Relaxed structures from a DFT study of an adlayer of NO on W(110)

They can include metastable forms and reference structures, such as a clean host or a free molecule. Learned potentials proposed many of the starting structures, and made any amorphous part.

A slab (NOW64), relaxed in rev-vdW-DF2 with the first 32 atoms held:
66
Lattice="10.9878 0 0 -3.6626 10.3594 0 0 0 22.5" pbc="T T F"
W 0 0 6
W 2.747 0 6
W 5.494 0 6
W 8.241 0 6
W -0.916 2.59 6
W 1.831 2.59 6
W 4.578 2.59 6
W 7.325 2.59 6
W -1.831 5.18 6
W 0.916 5.18 6
W 3.663 5.18 6
W 6.41 5.18 6
W -2.747 7.769 6
W 0 7.769 6
W 2.747 7.769 6
W 5.494 7.769 6
W 0.916 1.295 8.243
W 3.663 1.295 8.243
W 6.41 1.295 8.243
W 9.156 1.295 8.243
W 0 3.885 8.243
W 2.747 3.885 8.243
W 5.494 3.885 8.243
W 8.241 3.885 8.243
W -0.916 6.475 8.243
W 1.831 6.475 8.243
W 4.578 6.475 8.243
W 7.325 6.475 8.243
W -1.831 9.064 8.243
W 0.916 9.064 8.243
W 3.663 9.064 8.243
W 6.41 9.064 8.243
W 2.732 0.006 10.496
W 5.492 0.002 10.485
W 8.24 0.001 10.489
W -0.896 2.579 10.508
W 1.833 2.591 10.502
W 4.575 2.599 10.498
W 7.328 2.589 10.483
W 0.924 5.18 10.499
W 3.683 5.186 10.466
W 6.413 5.178 10.489
W 9.156 5.179 10.481
W -2.744 7.768 10.488
W -0.001 7.769 10.48
W 2.747 7.769 10.491
W 5.495 7.77 10.493
W 7.321 10.345 10.465
W 9.158 1.292 12.64
W 1.831 6.493 12.637
W 4.576 6.46 12.647
W -1.833 9.06 12.649
W 6.418 9.061 12.642
W 3.738 1.246 12.65
W 6.421 1.291 12.657
W -0.069 3.944 12.706
W 2.759 3.853 12.725
W 5.484 3.881 12.661
W 8.238 3.887 12.655
W -0.916 6.483 12.655
W 7.323 6.469 12.655
W 0.913 9.055 12.659
W 3.671 9.06 12.651
W 0.932 1.28 12.804
N 1.322 3.137 13.965
O 1.205 1.871 14.662

A slab (NOW64), relaxed in rev-vdW-DF2 with the first 32 atoms held:
66
Lattice="10.9878 0 0 -3.6626 10.3594 0 0 0 22.5" pbc="T T F"
W 0 0 6
W 2.747 0 6
W 5.494 0 6
W 8.241 0 6
W -0.916 2.59 6
W 1.831 2.59 6
W 4.578 2.59 6
W 7.325 2.59 6
W -1.831 5.18 6
W 0.916 5.18 6
W 3.663 5.18 6
W 6.41 5.18 6
W -2.747 7.769 6
W 0 7.769 6
W 2.747 7.769 6
W 5.494 7.769 6
W 0.916 1.295 8.243
W 3.663 1.295 8.243
W 6.41 1.295 8.243
W 9.156 1.295 8.243
W 0 3.885 8.243
W 2.747 3.885 8.243
W 5.494 3.885 8.243
W 8.241 3.885 8.243
W -0.916 6.475 8.243
W 1.831 6.475 8.243
W 4.578 6.475 8.243
W 7.325 6.475 8.243
W -1.831 9.064 8.243
W 0.916 9.064 8.243
W 3.663 9.064 8.243
W 6.41 9.064 8.243
W 2.743 0 10.483
W 5.494 0.002 10.491
W 1.823 2.594 10.495
W 4.574 2.593 10.492
W 7.323 2.589 10.491
W 10.068 2.569 10.461
W 0.9 5.191 10.505
W 3.656 5.186 10.495
W 6.408 5.183 10.483
W 9.158 5.168 10.488
W -2.734 7.76 10.495
W 0.011 7.772 10.488
W 2.765 7.78 10.461
W 5.501 7.767 10.488
W -3.658 10.353 10.488
W 4.582 10.357 10.493
W 9.173 1.3 12.644
W 8.242 3.877 12.635
W 3.663 9.047 12.644
W 0.923 9.066 12.635
W 0.923 1.298 12.659
W 3.667 1.29 12.662
W 6.416 1.29 12.654
W 2.813 3.838 12.661
W 0.011 3.861 12.704
W 5.5 3.882 12.662
W 1.857 6.472 12.703
W 4.578 6.467 12.659
W 7.308 6.475 12.655
W -1.837 9.08 12.654
W 6.406 9.067 12.658
W -0.986 6.524 12.793
N 0.533 5.45 13.938
O -0.487 6.171 14.68

A slab (NOW64), relaxed in rev-vdW-DF2 with the first 32 atoms held:
66
Lattice="10.9878 0 0 -3.6626 10.3594 0 0 0 22.5" pbc="T T F"
W 0 0 6
W 2.747 0 6
W 5.494 0 6
W 8.241 0 6
W -0.916 2.59 6
W 1.831 2.59 6
W 4.578 2.59 6
W 7.325 2.59 6
W -1.831 5.18 6
W 0.916 5.18 6
W 3.663 5.18 6
W 6.41 5.18 6
W -2.747 7.769 6
W 0 7.769 6
W 2.747 7.769 6
W 5.494 7.769 6
W 0.916 1.295 8.243
W 3.663 1.295 8.243
W 6.41 1.295 8.243
W 9.156 1.295 8.243
W 0 3.885 8.243
W 2.747 3.885 8.243
W 5.494 3.885 8.243
W 8.241 3.885 8.243
W -0.916 6.475 8.243
W 1.831 6.475 8.243
W 4.578 6.475 8.243
W 7.325 6.475 8.243
W -1.831 9.064 8.243
W 0.916 9.064 8.243
W 3.663 9.064 8.243
W 6.41 9.064 8.243
W 2.747 0.006 10.488
W 5.495 0.004 10.494
W 8.235 0.015 10.471
W 10.983 0.003 10.485
W 1.831 2.595 10.488
W 4.577 2.591 10.487
W 7.32 2.592 10.494
W 10.069 2.594 10.494
W 0.901 5.182 10.48
W 3.663 5.175 10.489
W 6.412 5.18 10.483
W 9.149 5.183 10.478
W -2.745 7.763 10.489
W 0 7.764 10.506
W 2.74 7.773 10.505
W 5.488 7.776 10.493
W 9.126 1.301 12.646
W -0.005 3.901 12.637
W 2.747 3.884 12.635
W -1.918 9.131 12.642
W 6.398 9.075 12.635
W 0.898 1.315 12.657
W 3.652 1.295 12.666
W 6.387 1.291 12.663
W 5.505 3.863 12.661
W 8.242 3.902 12.658
W 4.658 6.412 12.686
W -0.909 6.492 12.72
W 1.895 6.462 12.744
W 7.359 6.482 12.655
W 3.635 9.042 12.725
W 0.808 9.12 12.701
N 3.325 7.418 13.804
O 0.482 7.466 13.877

A slab (N4O4W64), relaxed in rev-vdW-DF2 with the first 32 atoms held:
72
Lattice="10.9878 0 0 -3.6626 10.3594 0 0 0 22.5" pbc="T T F"
W 0 0 6
W 2.747 0 6
W 5.494 0 6
W 8.241 0 6
W -0.916 2.59 6
W 1.831 2.59 6
W 4.578 2.59 6
W 7.325 2.59 6
W -1.831 5.18 6
W 0.916 5.18 6
W 3.663 5.18 6
W 6.41 5.18 6
W -2.747 7.769 6
W 0 7.769 6
W 2.747 7.769 6
W 5.494 7.769 6
W 0.916 1.295 8.243
W 3.663 1.295 8.243
W 6.41 1.295 8.243
W 9.156 1.295 8.243
W 0 3.885 8.243
W 2.747 3.885 8.243
W 5.494 3.885 8.243
W 8.241 3.885 8.243
W -0.916 6.475 8.243
W 1.831 6.475 8.243
W 4.578 6.475 8.243
W 7.325 6.475 8.243
W -1.831 9.064 8.243
W 0.916 9.064 8.243
W 3.663 9.064 8.243
W 6.41 9.064 8.243
W 1.82 2.608 10.448
W 5.477 7.753 10.421
W 2.734 0.006 10.503
W 5.498 0.003 10.497
W 10.059 2.548 10.459
W 4.571 2.594 10.497
W 7.344 2.573 10.461
W -1.818 5.171 10.491
W 0.919 5.178 10.5
W 3.642 5.183 10.532
W 6.396 5.186 10.498
W -2.735 7.766 10.506
W 0.009 7.761 10.514
W 2.761 7.771 10.495
W -3.66 10.353 10.481
W 4.587 10.357 10.506
W 8.271 3.836 12.639
W -0.033 3.865 12.635
W 7.377 6.433 12.626
W 0.926 1.307 12.66
W 6.417 1.269 12.733
W 9.147 1.31 12.729
W 3.568 1.398 12.654
W 5.592 3.834 12.652
W -0.939 6.526 12.74
W -1.797 9.049 12.727
W 3.73 8.978 12.676
W 6.369 8.971 12.653
W 0.863 9.19 12.746
W 2.764 3.954 12.813
W 4.639 6.452 12.807
W 1.83 6.555 12.781
N 4.97 0.473 13.798
O 2.276 8.236 13.878
N -3.39 9.917 13.89
N 4.277 4.631 13.982
N 1.125 4.768 13.969
O -0.238 0.923 14.304
O 0.549 6.119 14.316
O 4.419 5.894 14.677

A slab (N4O4W64), relaxed in rev-vdW-DF2 with the first 32 atoms held:
72
Lattice="10.9878 0 0 -3.6626 10.3594 0 0 0 22.5" pbc="T T F"
W 0 0 6
W 2.747 0 6
W 5.494 0 6
W 8.241 0 6
W -0.916 2.59 6
W 1.831 2.59 6
W 4.578 2.59 6
W 7.325 2.59 6
W -1.831 5.18 6
W 0.916 5.18 6
W 3.663 5.18 6
W 6.41 5.18 6
W -2.747 7.769 6
W 0 7.769 6
W 2.747 7.769 6
W 5.494 7.769 6
W 0.916 1.295 8.243
W 3.663 1.295 8.243
W 6.41 1.295 8.243
W 9.156 1.295 8.243
W 0 3.885 8.243
W 2.747 3.885 8.243
W 5.494 3.885 8.243
W 8.241 3.885 8.243
W -0.916 6.475 8.243
W 1.831 6.475 8.243
W 4.578 6.475 8.243
W 7.325 6.475 8.243
W -1.831 9.064 8.243
W 0.916 9.064 8.243
W 3.663 9.064 8.243
W 6.41 9.064 8.243
W 6.409 5.141 10.413
W 0.014 0.001 10.487
W 2.779 0.006 10.471
W 8.254 0.008 10.467
W 1.816 2.596 10.473
W 4.58 2.579 10.497
W 7.326 2.588 10.488
W 10.068 2.595 10.482
W 0.877 5.191 10.479
W 3.658 5.166 10.478
W 9.133 5.178 10.484
W -2.73 7.764 10.496
W 2.717 7.783 10.539
W 5.489 7.775 10.499
W 1.855 10.358 10.511
W -0.002 7.767 10.555
W 0.895 1.329 12.634
W 9.15 1.285 12.64
W -0.045 3.918 12.63
W 4.661 6.382 12.612
W 7.304 6.378 12.635
W 6.484 1.184 12.697
W 3.599 1.368 12.739
W 5.483 3.842 12.698
W 2.627 3.908 12.658
W 8.244 3.864 12.652
W 6.408 9.115 12.699
W -1.848 9.181 12.68
W 1.918 6.466 12.782
W 3.76 9.025 12.827
W -0.898 6.537 12.856
W 0.855 9.129 12.948
N 4.051 3.052 13.778
O 5.027 0.523 13.922
N 7.646 7.921 13.875
N 3.409 7.189 13.973
N 0.558 7.292 14.019
O -1.938 7.951 14.318
O 3.609 8.412 14.689
O 0.716 8.446 14.796

A slab (N4O4W64), relaxed in rev-vdW-DF2 with the first 32 atoms held:
72
Lattice="10.9878 0 0 -3.6626 10.3594 0 0 0 22.5" pbc="T T F"
W 0 0 6
W 2.747 0 6
W 5.494 0 6
W 8.241 0 6
W -0.916 2.59 6
W 1.831 2.59 6
W 4.578 2.59 6
W 7.325 2.59 6
W -1.831 5.18 6
W 0.916 5.18 6
W 3.663 5.18 6
W 6.41 5.18 6
W -2.747 7.769 6
W 0 7.769 6
W 2.747 7.769 6
W 5.494 7.769 6
W 0.916 1.295 8.243
W 3.663 1.295 8.243
W 6.41 1.295 8.243
W 9.156 1.295 8.243
W 0 3.885 8.243
W 2.747 3.885 8.243
W 5.494 3.885 8.243
W 8.241 3.885 8.243
W -0.916 6.475 8.243
W 1.831 6.475 8.243
W 4.578 6.475 8.243
W 7.325 6.475 8.243
W -1.831 9.064 8.243
W 0.916 9.064 8.243
W 3.663 9.064 8.243
W 6.41 9.064 8.243
W 0.016 0.009 10.466
W 2.764 0.009 10.466
W 5.511 0.009 10.466
W 8.257 0.009 10.467
W -0.915 2.588 10.481
W 1.832 2.588 10.48
W 4.578 2.588 10.481
W 7.325 2.588 10.481
W 0.905 5.174 10.47
W 3.652 5.174 10.469
W 6.399 5.173 10.47
W 9.146 5.173 10.47
W -2.726 7.776 10.531
W 0.021 7.776 10.53
W 2.768 7.775 10.53
W 5.515 7.776 10.531
W 0.88 1.303 12.633
W 3.628 1.304 12.633
W 6.375 1.304 12.633
W 9.123 1.303 12.633
W 0.022 3.864 12.64
W 2.769 3.864 12.64
W 5.516 3.866 12.64
W 8.263 3.866 12.64
W -0.805 6.409 12.777
W 1.942 6.41 12.776
W 4.689 6.41 12.776
W 7.435 6.409 12.777
W -1.968 9.1 12.791
W 0.78 9.1 12.79
W 3.527 9.1 12.791
W 6.273 9.1 12.792
N -0.587 8.206 13.967
N 2.16 8.206 13.968
N 4.906 8.207 13.969
N 7.653 8.206 13.969
O -0.714 7.004 14.669
O 2.034 7.005 14.669
O 4.783 7.004 14.669
O 7.529 7.004 14.669

A slab (N4O4W64), relaxed in rev-vdW-DF2 with the first 32 atoms held:
72
Lattice="10.9878 0 0 -3.6626 10.3594 0 0 0 22.5" pbc="T T F"
W 0 0 6
W 2.747 0 6
W 5.494 0 6
W 8.241 0 6
W -0.916 2.59 6
W 1.831 2.59 6
W 4.578 2.59 6
W 7.325 2.59 6
W -1.831 5.18 6
W 0.916 5.18 6
W 3.663 5.18 6
W 6.41 5.18 6
W -2.747 7.769 6
W 0 7.769 6
W 2.747 7.769 6
W 5.494 7.769 6
W 0.916 1.295 8.243
W 3.663 1.295 8.243
W 6.41 1.295 8.243
W 9.156 1.295 8.243
W 0 3.885 8.243
W 2.747 3.885 8.243
W 5.494 3.885 8.243
W 8.241 3.885 8.243
W -0.916 6.475 8.243
W 1.831 6.475 8.243
W 4.578 6.475 8.243
W 7.325 6.475 8.243
W -1.831 9.064 8.243
W 0.916 9.064 8.243
W 3.663 9.064 8.243
W 6.41 9.064 8.243
W 2.748 -0.001 10.436
W 0.896 5.177 10.445
W 8.243 0.013 10.466
W 1.849 2.574 10.495
W 4.594 2.586 10.533
W 7.311 2.597 10.501
W 10.059 2.598 10.485
W -1.836 5.223 10.453
W 3.683 5.171 10.51
W 6.429 5.158 10.455
W -0.004 7.777 10.501
W 2.751 7.759 10.482
W 5.479 7.771 10.513
W 8.231 7.78 10.497
W 1.826 10.34 10.484
W -3.653 10.353 10.505
W 0.88 1.312 12.62
W 0.02 3.903 12.624
W 2.659 3.914 12.648
W -0.839 6.444 12.639
W 0.86 9.098 12.624
W 6.447 1.204 12.673
W 9.16 1.277 12.714
W 8.295 3.978 12.663
W 4.654 6.393 12.669
W 1.829 6.497 12.721
W 7.334 6.478 12.722
W 6.348 9.136 12.681
W 3.656 1.26 12.798
W 5.48 3.839 12.849
W 3.658 9.044 12.799
W -1.82 9.07 12.795
N 7.907 2.458 13.907
N 3.26 7.205 13.95
N 7.563 8.077 13.948
N 3.941 3.112 13.971
O 6.483 2.42 14.314
O 3.774 1.877 14.671
O 3.403 8.457 14.664
O -2.274 8.602 14.653

A slab (N6O6W64), relaxed in rev-vdW-DF2 with the first 32 atoms held:
76
Lattice="10.9878 0 0 -3.6626 10.3594 0 0 0 22.5" pbc="T T F"
W 0 0 6
W 2.747 0 6
W 5.494 0 6
W 8.241 0 6
W -0.916 2.59 6
W 1.831 2.59 6
W 4.578 2.59 6
W 7.325 2.59 6
W -1.831 5.18 6
W 0.916 5.18 6
W 3.663 5.18 6
W 6.41 5.18 6
W -2.747 7.769 6
W 0 7.769 6
W 2.747 7.769 6
W 5.494 7.769 6
W 0.916 1.295 8.243
W 3.663 1.295 8.243
W 6.41 1.295 8.243
W 9.156 1.295 8.243
W 0 3.885 8.243
W 2.747 3.885 8.243
W 5.494 3.885 8.243
W 8.241 3.885 8.243
W -0.916 6.475 8.243
W 1.831 6.475 8.243
W 4.578 6.475 8.243
W 7.325 6.475 8.243
W -1.831 9.064 8.243
W 0.916 9.064 8.243
W 3.663 9.064 8.243
W 6.41 9.064 8.243
W 7.36 2.574 10.449
W 5.465 7.788 10.445
W 2.739 0.011 10.481
W 8.258 0 10.504
W 10.971 0.012 10.525
W -0.911 2.578 10.489
W 1.808 2.618 10.455
W 4.582 2.582 10.478
W 0.909 5.18 10.519
W 3.639 5.187 10.505
W 6.373 5.187 10.467
W 9.158 5.152 10.477
W 0.035 7.761 10.482
W 2.734 7.76 10.5
W 8.242 7.751 10.47
W 1.855 10.339 10.496
W 3.58 1.323 12.615
W 5.572 3.832 12.611
W 7.22 6.524 12.603
W -1.782 9.039 12.584
W 6.378 1.304 12.678
W 8.195 3.945 12.68
W 4.584 6.437 12.742
W 0.951 1.303 12.77
W 0.086 3.855 12.81
W 2.833 3.893 12.752
W -1.028 6.492 12.764
W 3.771 9.049 12.773
W 6.495 9.061 12.771
W 9.049 1.328 12.93
W 1.773 6.491 12.869
W 0.922 9.143 12.858
N 5.002 0.473 13.807
N 8.546 5.615 13.774
O 9.564 3.068 13.895
N 1.38 4.834 13.87
O 0.228 7.436 13.926
O 2.43 8.205 13.922
N -3.031 9.868 13.943
N 4.275 4.655 13.952
N 5.114 9.859 14.018
O 0.812 0.724 14.661
O 4.405 5.875 14.653
O 8.901 0.665 14.786

A slab (N6O6W64), relaxed in rev-vdW-DF2 with the first 32 atoms held:
76
Lattice="10.9878 0 0 -3.6626 10.3594 0 0 0 22.5" pbc="T T F"
W 0 0 6
W 2.747 0 6
W 5.494 0 6
W 8.241 0 6
W -0.916 2.59 6
W 1.831 2.59 6
W 4.578 2.59 6
W 7.325 2.59 6
W -1.831 5.18 6
W 0.916 5.18 6
W 3.663 5.18 6
W 6.41 5.18 6
W -2.747 7.769 6
W 0 7.769 6
W 2.747 7.769 6
W 5.494 7.769 6
W 0.916 1.295 8.243
W 3.663 1.295 8.243
W 6.41 1.295 8.243
W 9.156 1.295 8.243
W 0 3.885 8.243
W 2.747 3.885 8.243
W 5.494 3.885 8.243
W 8.241 3.885 8.243
W -0.916 6.475 8.243
W 1.831 6.475 8.243
W 4.578 6.475 8.243
W 7.325 6.475 8.243
W -1.831 9.064 8.243
W 0.916 9.064 8.243
W 3.663 9.064 8.243
W 6.41 9.064 8.243
W 2.758 0.006 10.449
W 6.428 5.137 10.427
W 0.897 5.222 10.427
W 4.567 10.354 10.449
W 0 0 10.489
W 5.494 0 10.486
W 1.836 2.587 10.489
W 4.599 2.575 10.53
W 7.332 2.588 10.54
W 10.061 2.609 10.486
W -1.831 5.18 10.471
W 3.662 5.18 10.465
W -2.736 7.75 10.486
W -0.006 7.771 10.54
W 2.726 7.784 10.53
W 5.489 7.772 10.489
W 2.673 3.945 12.62
W 0.017 3.983 12.633
W 4.651 6.414 12.62
W 7.308 6.376 12.633
W 9.208 1.202 12.663
W 0.95 1.272 12.692
W 6.375 9.086 12.693
W -1.881 9.158 12.662
W 6.495 1.223 12.79
W 3.63 1.31 12.813
W 5.424 3.897 12.779
W 1.901 6.462 12.779
W 3.695 9.05 12.813
W 0.83 9.136 12.79
W 8.217 3.833 12.857
W -0.892 6.526 12.856
N -0.351 2.44 13.856
N 7.674 7.919 13.857
N 6.769 3.011 13.993
N 3.948 3.152 13.966
N 3.377 7.207 13.966
N 0.555 7.348 13.993
O 9.259 2.408 14.332
O -1.935 7.952 14.331
O 6.612 1.795 14.687
O 3.75 1.932 14.679
O 3.575 8.428 14.679
O 0.714 8.564 14.687

A slab (N6O6W64), relaxed in rev-vdW-DF2 with the first 32 atoms held:
76
Lattice="10.9878 0 0 -3.6626 10.3594 0 0 0 22.5" pbc="T T F"
W 0 0 6
W 2.747 0 6
W 5.494 0 6
W 8.241 0 6
W -0.916 2.59 6
W 1.831 2.59 6
W 4.578 2.59 6
W 7.325 2.59 6
W -1.831 5.18 6
W 0.916 5.18 6
W 3.663 5.18 6
W 6.41 5.18 6
W -2.747 7.769 6
W 0 7.769 6
W 2.747 7.769 6
W 5.494 7.769 6
W 0.916 1.295 8.243
W 3.663 1.295 8.243
W 6.41 1.295 8.243
W 9.156 1.295 8.243
W 0 3.885 8.243
W 2.747 3.885 8.243
W 5.494 3.885 8.243
W 8.241 3.885 8.243
W -0.916 6.475 8.243
W 1.831 6.475 8.243
W 4.578 6.475 8.243
W 7.325 6.475 8.243
W -1.831 9.064 8.243
W 0.916 9.064 8.243
W 3.663 9.064 8.243
W 6.41 9.064 8.243
W 4.602 2.573 10.45
W -2.724 7.752 10.45
W 8.218 0.012 10.494
W 10.982 0.004 10.469
W 1.853 2.571 10.469
W 7.315 2.596 10.52
W 10.048 2.624 10.456
W 0.893 5.192 10.494
W 3.658 5.183 10.469
W 6.431 5.15 10.527
W 9.144 5.171 10.485
W -0.01 7.776 10.521
W 2.723 7.804 10.456
W 5.516 7.751 10.469
W -0.894 10.33 10.527
W 1.819 10.351 10.486
W 0.842 1.354 12.606
W 2.821 3.816 12.617
W 4.505 6.533 12.606
W 6.483 8.996 12.616
W 9.185 1.26 12.681
W 0.078 3.877 12.71
W 1.859 6.439 12.68
W 3.74 9.057 12.71
W 3.631 1.319 12.762
W 6.335 1.325 12.791
W 5.454 3.95 12.778
W -0.989 6.504 12.792
W 7.295 6.498 12.762
W -1.871 9.13 12.777
W 8.299 3.785 12.947
W 0.973 8.965 12.947
N 1.526 4.835 13.76
N 5.191 10.013 13.761
N 2.054 0.422 13.944
O -1.218 4.845 13.93
N 5.717 5.603 13.944
O 2.447 10.021 13.931
N 6.653 2.884 14.02
N -0.672 8.065 14.021
O 3.141 0.987 14.661
O 6.805 6.165 14.661
O 7.713 3.395 14.789
O 0.387 8.574 14.79

A slab (N6O6W64), relaxed in rev-vdW-DF2 with the first 32 atoms held:
76
Lattice="10.9878 0 0 -3.6626 10.3594 0 0 0 22.5" pbc="T T F"
W 0 0 6
W 2.747 0 6
W 5.494 0 6
W 8.241 0 6
W -0.916 2.59 6
W 1.831 2.59 6
W 4.578 2.59 6
W 7.325 2.59 6
W -1.831 5.18 6
W 0.916 5.18 6
W 3.663 5.18 6
W 6.41 5.18 6
W -2.747 7.769 6
W 0 7.769 6
W 2.747 7.769 6
W 5.494 7.769 6
W 0.916 1.295 8.243
W 3.663 1.295 8.243
W 6.41 1.295 8.243
W 9.156 1.295 8.243
W 0 3.885 8.243
W 2.747 3.885 8.243
W 5.494 3.885 8.243
W 8.241 3.885 8.243
W -0.916 6.475 8.243
W 1.831 6.475 8.243
W 4.578 6.475 8.243
W 7.325 6.475 8.243
W -1.831 9.064 8.243
W 0.916 9.064 8.243
W 3.663 9.064 8.243
W 6.41 9.064 8.243
W 2.763 0.001 10.437
W 6.416 5.139 10.428
W 0.888 5.196 10.446
W 8.232 0.004 10.451
W 10.973 0.006 10.494
W 1.822 2.594 10.486
W 4.588 2.584 10.527
W 7.322 2.579 10.501
W 10.059 2.599 10.516
W -1.819 5.206 10.45
W 3.674 5.173 10.481
W -2.739 7.765 10.479
W -0.003 7.762 10.548
W 2.723 7.776 10.526
W 5.48 7.78 10.503
W 1.834 10.349 10.478
W 0.968 1.272 12.64
W 2.667 3.926 12.608
W 8.231 3.985 12.63
W 4.654 6.382 12.632
W 7.274 6.415 12.644
W 6.463 1.218 12.677
W -1.88 9.144 12.652
W 6.377 9.118 12.676
W 3.639 1.286 12.796
W 9.168 1.275 12.837
W -0.013 3.92 12.789
W -0.893 6.53 12.85
W 1.895 6.461 12.784
W 0.84 9.135 12.792
W 3.691 9.065 12.804
W 5.455 3.834 12.855
N 7.795 2.494 13.883
N 7.658 7.943 13.874
N -0.35 2.075 13.97
N 3.928 3.117 13.968
N 3.376 7.207 13.955
N 0.556 7.338 13.999
O -1.928 7.945 14.316
O 6.421 2.425 14.35
O 3.755 1.891 14.678
O -0.228 3.313 14.664
O 3.591 8.416 14.671
O 0.702 8.562 14.685

A slab (N8O8W64), relaxed in rev-vdW-DF2 with the first 32 atoms held:
80
Lattice="10.9878 0 0 -3.6626 10.3594 0 0 0 22.5" pbc="T T F"
W 0 0 6
W 2.747 0 6
W 5.494 0 6
W 8.241 0 6
W -0.916 2.59 6
W 1.831 2.59 6
W 4.578 2.59 6
W 7.325 2.59 6
W -1.831 5.18 6
W 0.916 5.18 6
W 3.663 5.18 6
W 6.41 5.18 6
W -2.747 7.769 6
W 0 7.769 6
W 2.747 7.769 6
W 5.494 7.769 6
W 0.916 1.295 8.243
W 3.663 1.295 8.243
W 6.41 1.295 8.243
W 9.156 1.295 8.243
W 0 3.885 8.243
W 2.747 3.885 8.243
W 5.494 3.885 8.243
W 8.241 3.885 8.243
W -0.916 6.475 8.243
W 1.831 6.475 8.243
W 4.578 6.475 8.243
W 7.325 6.475 8.243
W -1.831 9.064 8.243
W 0.916 9.064 8.243
W 3.663 9.064 8.243
W 6.41 9.064 8.243
W 2.747 0 10.45
W 8.241 0 10.443
W 1.831 2.59 10.45
W 7.325 2.59 10.443
W 0.916 5.18 10.45
W 6.41 5.18 10.443
W 0 7.769 10.45
W 5.494 7.769 10.443
W 5.498 0.013 10.511
W 4.583 2.603 10.51
W 10.068 2.577 10.51
W 3.667 5.192 10.511
W 9.152 5.167 10.51
W 2.751 7.782 10.51
W 8.237 7.757 10.511
W 7.321 10.346 10.51
W 6.462 1.183 12.746
W 9.104 1.406 12.746
W 5.546 3.773 12.746
W 8.189 3.996 12.746
W 4.63 6.363 12.746
W 7.273 6.586 12.746
W 3.715 8.952 12.746
W 6.358 9.176 12.746
W 0.976 1.224 12.752
W 3.602 1.366 12.753
W 0.059 3.814 12.753
W 2.688 3.955 12.753
W -0.855 6.403 12.753
W 1.771 6.545 12.753
W -1.771 8.994 12.753
W 0.856 9.134 12.753
N 10.381 0.395 13.954
N 5.186 2.194 13.953
N 9.466 2.985 13.953
N 4.269 4.784 13.953
N 8.549 5.575 13.954
N 3.354 7.374 13.954
N 7.635 8.164 13.953
N 2.438 9.964 13.954
O 0.471 0.938 14.654
O 4.108 1.652 14.654
O -0.444 3.528 14.654
O 3.192 4.24 14.654
O -1.36 6.117 14.654
O 2.276 6.831 14.654
O -2.276 8.708 14.654
O 1.36 9.42 14.654

A slab (N8O8W64), relaxed in rev-vdW-DF2 with the first 32 atoms held:
80
Lattice="10.9878 0 0 -3.6626 10.3594 0 0 0 22.5" pbc="T T F"
W 0 0 6
W 2.747 0 6
W 5.494 0 6
W 8.241 0 6
W -0.916 2.59 6
W 1.831 2.59 6
W 4.578 2.59 6
W 7.325 2.59 6
W -1.831 5.18 6
W 0.916 5.18 6
W 3.663 5.18 6
W 6.41 5.18 6
W -2.747 7.769 6
W 0 7.769 6
W 2.747 7.769 6
W 5.494 7.769 6
W 0.916 1.295 8.243
W 3.663 1.295 8.243
W 6.41 1.295 8.243
W 9.156 1.295 8.243
W 0 3.885 8.243
W 2.747 3.885 8.243
W 5.494 3.885 8.243
W 8.241 3.885 8.243
W -0.916 6.475 8.243
W 1.831 6.475 8.243
W 4.578 6.475 8.243
W 7.325 6.475 8.243
W -1.831 9.064 8.243
W 0.916 9.064 8.243
W 3.663 9.064 8.243
W 6.41 9.064 8.243
W 0.004 -0.001 10.447
W 5.498 -0.001 10.447
W -1.827 5.179 10.447
W 0.92 5.178 10.447
W 3.667 5.179 10.447
W 6.414 5.178 10.447
W -0.912 10.358 10.447
W 4.583 10.358 10.447
W -0.901 2.596 10.509
W 1.846 2.595 10.509
W 4.593 2.595 10.509
W 7.34 2.596 10.509
W -2.732 7.775 10.509
W 0.015 7.775 10.509
W 2.762 7.775 10.51
W 5.508 7.776 10.509
W 0.996 1.247 12.726
W 3.74 1.246 12.726
W 6.49 1.246 12.727
W 9.234 1.246 12.727
W -0.835 6.426 12.726
W 1.909 6.426 12.727
W 4.659 6.426 12.727
W 7.402 6.426 12.726
W -0.113 3.877 12.771
W 2.634 3.877 12.771
W 5.381 3.877 12.771
W 8.128 3.877 12.771
W -1.944 9.056 12.771
W 0.803 9.057 12.771
W 3.55 9.057 12.772
W 6.297 9.057 12.772
N 1.271 2.991 13.96
N 4.018 2.991 13.96
N 6.765 2.992 13.961
N 9.512 2.991 13.96
N -0.56 8.171 13.96
N 2.187 8.171 13.96
N 4.934 8.171 13.961
N 7.681 8.171 13.96
O 1.106 1.79 14.646
O 3.854 1.789 14.645
O 6.601 1.79 14.645
O 9.348 1.79 14.645
O -0.724 6.97 14.646
O 2.023 6.969 14.645
O 4.769 6.97 14.646
O 7.517 6.969 14.645
